Relaxed surfaces of HfPbF8 (I-4m2)

Miller indices refer to the conventional cell with roughly a = 6.6 Å, c = 5.5 Å. A slab's termination, or an adsorbate's site, needn't be the most stable one. Unless it was free, the lattice is the bulk crystal's, which may come from another functional.

A (101) slab (24 F, 3 Hf and 3 Pb atoms), relaxed in r2SCAN+rVV10 with the first 10 atoms held:
30
Lattice="5.444 0 0 -1.487 5.237 0 0 0 26.7331" pbc="T T F"
F -1.045 4.903 11.8
F 2.789 2.006 12.218
F 0.001 2.503 12.471
F 1.55 4.553 12.471
Hf 4.461 0.743 12.789
Pb 1.739 2.799 13.864
F 0.689 0.995 14.153
F 3.188 4.302 14.153
F 3.477 1.486 14.416
F 0.29 3.894 14.933
F 2.351 2.337 7.005
F -0.117 4.202 7.856
F -0.01 1.595 8.255
F 2.42 4.811 8.255
Hf 1.501 2.979 8.556
Pb -1.233 5.045 9.531
F 1.764 1.277 9.794
F 3.21 3.191 9.794
F 0.434 3.785 10.155
F 4.261 0.894 10.643
F 1.927 2.657 16.083
F -1.157 4.988 16.496
F 2.933 0.27 16.778
F 4.498 2.342 16.778
Hf 0.522 3.719 17.116
Pb 4.71 0.555 18.08
F 0.781 2.031 18.396
F 2.217 3.931 18.396
F -0.504 4.494 18.751
F 3.716 1.306 19.602

A (112) slab (40 F, 5 Hf and 5 Pb atoms), relaxed in r2SCAN+rVV10:
50
Lattice="5.444 0 0 0 9.2827 0 0 0 26.8985" pbc="T T F"
F 3.008 5.39 7.506
F 0.162 6.112 7.53
F 5.399 3.325 7.626
F 2.777 8.284 7.627
Hf 4.56 4.65 8.661
Pb 1.837 6.922 8.682
F 2.975 3.352 9.054
F 0.246 8.341 9.09
F 0.817 5.411 9.714
F 3.555 6.145 9.741
F 4.223 0.845 9.877
F 1.438 1.433 9.871
F 4.764 3.708 10.546
F 1.965 7.928 10.663
Hf 0.472 0.007 10.981
Pb 3.199 2.322 10.989
F 4.496 7.89 11.422
F 1.755 3.776 11.489
F 2.123 0.894 12.088
F 4.913 1.404 12.084
F 0.306 5.507 12.358
F 2.963 6.059 12.355
F 3.433 3.246 13.039
F 0.718 8.444 12.986
Hf 1.991 4.638 13.449
Pb 4.713 6.985 13.449
F 0.55 3.246 13.86
F 3.265 8.444 13.913
F 3.676 5.507 14.54
F 1.02 6.059 14.544
F 1.859 0.894 14.811
F 4.513 1.404 14.814
F 2.228 3.776 15.41
F 4.93 7.89 15.476
Hf 3.511 0.007 15.918
Pb 0.784 2.322 15.91
F 2.017 7.928 16.235
F 4.662 3.708 16.352
F 5.203 0.845 17.021
F 2.544 1.433 17.027
F 3.166 5.411 17.185
F 0.427 6.145 17.157
F 1.007 3.352 17.844
F 3.736 8.341 17.808
Hf 4.866 4.65 18.237
Pb 2.145 6.922 18.216
F 4.028 3.325 19.272
F 1.206 8.284 19.272
F 0.975 5.39 19.392
F 3.82 6.112 19.369

A (100) slab (32 F, 4 Hf and 4 Pb atoms), relaxed in r2SCAN+rVV10:
40
Lattice="5.6905 0 0 0 6.5638 0 0 0 27.4149" pbc="T T F"
F 4.509 0 6.916
F 2.523 3.282 6.997
F 4.676 2.086 8.81
Hf 2.956 3.282 8.827
F 4.676 4.478 8.81
Pb 4.167 0 8.851
F 2.404 1.292 8.881
F 2.404 5.272 8.881
F 1.098 3.282 9.901
F 0.374 0 10.013
F 3.872 0 10.916
F 3.262 3.282 10.905
F 1.805 1.206 12.035
F 5.279 2.001 12.023
Pb 1.421 3.282 12.031
F 5.279 4.563 12.023
F 1.805 5.358 12.035
Hf 0.014 0 12.06
F 3.898 0 13.31
F 3.293 3.282 13.393
F 0.448 0 14.022
F 1.053 3.282 14.105
Pb 4.266 0 15.384
F 2.434 1.281 15.392
F 4.65 2.076 15.38
Hf 2.859 3.282 15.355
F 4.65 4.488 15.38
F 2.434 5.283 15.392
F 0.417 0 16.51
F 1.027 3.282 16.499
F 3.219 3.282 17.402
F 3.943 0 17.514
F 5.249 1.99 18.534
F 5.249 4.574 18.534
Hf 0.111 0 18.588
F 1.83 1.196 18.605
Pb 1.322 3.282 18.564
F 1.83 5.368 18.605
F 5.369 0 20.418
F 1.664 3.282 20.499

A (001) slab (32 F, 4 Hf and 4 Pb atoms), relaxed in r2SCAN+rVV10 with the first 16 atoms held:
40
Lattice="6.5638 0 0 0 6.5638 0 0 0 25.7618" pbc="T T F"
Hf 3.282 3.282 10.767
F 1.285 3.282 11.189
F 5.279 3.282 11.189
F 1.209 0 11.808
F 5.354 0 11.808
Pb 3.282 0 12.19
F 3.282 2.072 12.571
F 3.282 4.491 12.571
F 0 1.997 13.191
F 0 4.567 13.191
Hf 0 0 13.612
F 1.997 0 14.034
F 4.567 0 14.034
F 2.072 3.282 14.653
F 4.491 3.282 14.653
Pb 0 3.282 15.035
F 1.687 0 7.311
F 4.877 0 7.311
F 0 2.014 7.605
F 0 4.55 7.605
Hf 0 0 8.142
F 2.091 3.282 8.977
F 4.473 3.282 8.977
Pb 0 3.282 9.342
F 0 1.216 9.857
F 0 5.348 9.857
F 3.282 1.269 10.331
F 3.282 5.295 10.331
F 0 1.199 15.426
F 0 5.365 15.426
F 3.282 1.32 15.898
F 3.282 5.243 15.898
Hf 3.282 3.282 16.465
F 1.274 3.282 16.883
F 5.29 3.282 16.883
Pb 3.282 0 17.621
F 1.345 0 17.923
F 5.218 0 17.923
F 3.282 2.073 18.21
F 3.282 4.491 18.21

A (101) slab (40 F, 5 Hf and 5 Pb atoms), relaxed in r2SCAN+rVV10 with the first 20 atoms held:
50
Lattice="5.444 0 0 -1.487 5.237 0 0 0 35.3325" pbc="T T F"
Pb 1.739 2.799 13.864
F 0.689 0.995 14.153
F 3.188 4.302 14.153
F 3.477 1.486 14.416
F 0.29 3.894 14.933
F 1.929 2.656 16.099
F -1.168 4.996 16.518
F 2.975 0.256 16.77
F 4.524 2.305 16.77
Hf 0.504 3.733 17.089
Pb 4.713 0.552 18.164
F 0.718 2.055 18.452
F 2.176 3.985 18.452
F -0.48 4.476 18.716
F 3.264 1.647 19.233
F 4.903 0.409 20.399
F 1.806 2.749 20.818
F 2.054 0.058 21.07
F 4.462 3.246 21.07
Hf 3.478 1.485 21.389
F 2.351 2.337 7.008
F -0.124 4.207 7.851
F -0.017 1.601 8.247
F 2.412 4.816 8.247
Hf 1.494 2.985 8.553
Pb -1.24 5.05 9.523
F 1.755 1.283 9.791
F 3.202 3.199 9.791
F 0.425 3.792 10.151
F 4.255 0.898 10.638
F -1.054 4.91 11.796
F 2.787 2.008 12.212
F 0.004 2.503 12.469
F 1.551 4.55 12.469
Hf 4.464 0.741 12.787
Pb 0.754 3.544 22.463
F -0.292 1.735 22.749
F 2.208 5.044 22.749
F 2.499 2.225 23.017
F -0.68 4.628 23.555
F 0.959 3.389 24.687
F 4.807 0.481 25.107
F 1.967 1 25.39
F 3.532 3.072 25.39
Hf -0.443 4.448 25.73
Pb 3.745 1.284 26.691
F -0.183 2.76 27.007
F 1.252 4.659 27.007
F -1.471 5.225 27.363
F 2.75 2.035 28.212
